Relaxed crystal structures

Mg3HgSe4 (Pm-3m), relaxed in r2SCAN+rVV10:
{"group": "Pm-3m", "cell": {"a": 5.543}, "sites": [["Hg", "1a", 0, 0, 0], ["Mg", "3c", 0, 0.5, 0.5], ["Se", "1b", 0.5, 0.5, 0.5], ["Se", "3d", 0.5, 0, 0]]}

Li2MgSn2Se4 (R3m), relaxed in r2SCAN+rVV10:
{"group": "R3m", "cell": {"a": 4.143, "c": 40.922}, "sites": [["Li", "3a", 0, 0, 0.9359], ["Li", "3a", 0, 0, 0.3118], ["Mg", "3a", 0, 0, 0.703], ["Sn", "3a", 0, 0, 0.1168], ["Sn", "3a", 0, 0, 0.5367], ["Se", "3a", 0, 0, -0.0007], ["Se", "3a", 0, 0, 0.4052], ["Se", "3a", 0, 0, 0.8265], ["Se", "3a", 0, 0, 0.2481]]}

NaLiMgSn2Se4 (R3m), relaxed in r2SCAN+rVV10:
{"group": "R3m", "cell": {"a": 4.234, "c": 42.938}, "sites": [["Li", "3a", 0, 0, 0.9359], ["Mg", "3a", 0, 0, 0.316], ["Na", "3a", 0, 0, 0.716], ["Sn", "3a", 0, 0, 0.1243], ["Sn", "3a", 0, 0, 0.5406], ["Se", "3a", 0, 0, 0.003], ["Se", "3a", 0, 0, 0.4218], ["Se", "3a", 0, 0, 0.8382], ["Se", "3a", 0, 0, 0.2569]]}

NaLiTlMgSbSe4 (R3m), relaxed in r2SCAN+rVV10:
{"group": "R3m", "cell": {"a": 4.197, "c": 44.186}, "sites": [["Li", "3a", 0, 0, 0.9348], ["Mg", "3a", 0, 0, 0.3138], ["Na", "3a", 0, 0, 0.7122], ["Sb", "3a", 0, 0, 0.1211], ["Tl", "3a", 0, 0, 0.5406], ["Se", "3a", 0, 0, 0.0012], ["Se", "3a", 0, 0, 0.4177], ["Se", "3a", 0, 0, 0.8235], ["Se", "3a", 0, 0, 0.2565]]}

KLiTlMgSbSe4 (R3m), relaxed in r2SCAN+rVV10:
{"group": "R3m", "cell": {"a": 4.232, "c": 46.2}, "sites": [["Li", "3a", 0, 0, 0.9384], ["Mg", "3a", 0, 0, 0.3159], ["K", "3a", 0, 0, 0.7188], ["Sb", "3a", 0, 0, 0.1327], ["Tl", "3a", 0, 0, 0.5474], ["Se", "3a", 0, 0, 0.0023], ["Se", "3a", 0, 0, 0.4316], ["Se", "3a", 0, 0, 0.8334], ["Se", "3a", 0, 0, 0.2613]]}

NaLiTlMgSbSe4 (R3m), relaxed in r2SCAN:
{"group": "R3m", "cell": {"a": 4.219, "c": 44.584}, "sites": [["Li", "3a", 0, 0, 0.9348], ["Mg", "3a", 0, 0, 0.3136], ["Na", "3a", 0, 0, 0.7123], ["Sb", "3a", 0, 0, 0.121], ["Tl", "3a", 0, 0, 0.5409], ["Se", "3a", 0, 0, 0.0006], ["Se", "3a", 0, 0, 0.4178], ["Se", "3a", 0, 0, 0.8229], ["Se", "3a", 0, 0, 0.2567]]}

NaTlAgMgSbSe4 (R3m), relaxed in r2SCAN+rVV10:
{"group": "R3m", "cell": {"a": 4.251, "c": 43.954}, "sites": [["Ag", "3a", 0, 0, 0.9348], ["Mg", "3a", 0, 0, 0.3096], ["Na", "3a", 0, 0, 0.7094], ["Sb", "3a", 0, 0, 0.1178], ["Tl", "3a", 0, 0, 0.5359], ["Se", "3a", 0, 0, -0.0007], ["Se", "3a", 0, 0, 0.4146], ["Se", "3a", 0, 0, 0.8198], ["Se", "3a", 0, 0, 0.2501]]}

Li2TlMgSbSe4 (R3m), relaxed in r2SCAN+rVV10:
{"group": "R3m", "cell": {"a": 4.168, "c": 42.959}, "sites": [["Li", "3a", 0, 0, 0.937], ["Mg", "3a", 0, 0, 0.3158], ["Tl", "3a", 0, 0, 0.7277], ["Sb", "3a", 0, 0, 0.1471], ["Li", "3a", 0, 0, 0.5596], ["Se", "3a", 0, 0, 0.0025], ["Se", "3a", 0, 0, 0.4416], ["Se", "3a", 0, 0, 0.85], ["Se", "3a", 0, 0, 0.256]]}

Li2TlMgSbSe4 (P3m1), relaxed in r2SCAN+rVV10:
{"group": "P3m1", "cell": {"a": 4.19, "c": 14.756}, "sites": [["Li", "1a", 0, 0, 0.8147], ["Li", "1c", "2/3", "1/3", 0.695], ["Mg", "1b", "1/3", "2/3", 0.9429], ["Tl", "1c", "2/3", "1/3", 0.1763], ["Sb", "1a", 0, 0, 0.4235], ["Se", "1a", 0, 0, -0.003], ["Se", "1b", "1/3", "2/3", 0.3082], ["Se", "1c", "2/3", "1/3", 0.5231], ["Se", "1b", "1/3", "2/3", 0.7663]]}

Li2TlBiMgSe4 (R3m), relaxed in r2SCAN:
{"group": "R3m", "cell": {"a": 4.228, "c": 43.538}, "sites": [["Li", "3a", 0, 0, 0.9349], ["Mg", "3a", 0, 0, 0.3134], ["Tl", "3a", 0, 0, 0.7246], ["Bi", "3a", 0, 0, 0.1446], ["Li", "3a", 0, 0, 0.5585], ["Se", "3a", 0, 0, -0.0008], ["Se", "3a", 0, 0, 0.438], ["Se", "3a", 0, 0, 0.8484], ["Se", "3a", 0, 0, 0.2543]]}

Li2TlMgSbSe4 (Cm), relaxed in r2SCAN+rVV10:
{"group": "Cm", "cell": {"a": 7.235, "b": 4.179, "c": 14.475, "beta": 98.06}, "sites": [["Li", "2a", 0.9427, 0, 0.8035], ["Li", "2a", 0.5778, 0, 0.6721], ["Mg", "2a", 0.3141, 0, 0.9392], ["Tl", "2a", 0.723, 0, 0.1747], ["Sb", "2a", 0.1506, 0, 0.4321], ["Se", "2a", -0.0028, 0, -0.0014], ["Se", "2a", 0.4255, 0, 0.3151], ["Se", "2a", 0.8226, 0, 0.5405], ["Se", "2a", 0.2637, 0, 0.7598]]}

Li2TlMgSbSe4 (P63mc), relaxed in r2SCAN+rVV10:
{"group": "P6_3mc", "cell": {"a": 4.16, "c": 28.731}, "sites": [["Li", "2b", "1/3", "2/3", 0.9024], ["Li", "2b", "1/3", "2/3", 0.3363], ["Mg", "2a", 0, 0, 0.4701], ["Tl", "2b", "1/3", "2/3", 0.5883], ["Sb", "2a", 0, 0, 0.2176], ["Se", "2b", "1/3", "2/3", 0.0003], ["Se", "2b", "1/3", "2/3", 0.1594], ["Se", "2b", "1/3", "2/3", 0.7719], ["Se", "2a", 0, 0, 0.3807]]}

NaLiTlMgSbSe4 (P63mc), relaxed in r2SCAN:
{"group": "P6_3mc", "cell": {"a": 4.212, "c": 29.795}, "sites": [["Li", "2a", 0, 0, 0.4015], ["Mg", "2b", "1/3", "2/3", 0.9694], ["Na", "2b", "1/3", "2/3", 0.5673], ["Sb", "2a", 0, 0, 0.1803], ["Tl", "2b", "1/3", "2/3", 0.3104], ["Se", "2a", 0, 0, 0], ["Se", "2b", "1/3", "2/3", 0.1255], ["Se", "2b", "1/3", "2/3", 0.7332], ["Se", "2b", "1/3", "2/3", 0.8843]]}

NaLiTlMgSbSe4 (R3m), relaxed in r2SCAN:
{"group": "R3m", "cell": {"a": 4.202, "c": 45.421}, "sites": [["Li", "3a", 0, 0, 0.2706], ["Mg", "3a", 0, 0, 0.9803], ["Tl", "3a", 0, 0, 0.7215], ["Sb", "3a", 0, 0, 0.1374], ["Na", "3a", 0, 0, 0.5524], ["Se", "3a", 0, 0, 0.3331], ["Se", "3a", 0, 0, 0.4345], ["Se", "3a", 0, 0, 0.8386], ["Se", "3a", 0, 0, 0.9242]]}

NaLiTlMgSbSe4 (P63mc), relaxed in r2SCAN+rVV10:
{"group": "P6_3mc", "cell": {"a": 4.193, "c": 29.508}, "sites": [["Li", "2b", "1/3", "2/3", 0.9035], ["Na", "2b", "1/3", "2/3", 0.3274], ["Mg", "2a", 0, 0, 0.47], ["Tl", "2b", "1/3", "2/3", 0.5827], ["Sb", "2a", 0, 0, 0.2086], ["Se", "2b", "1/3", "2/3", 0.0002], ["Se", "2b", "1/3", "2/3", 0.1532], ["Se", "2b", "1/3", "2/3", 0.7617], ["Se", "2a", 0, 0, 0.384]]}
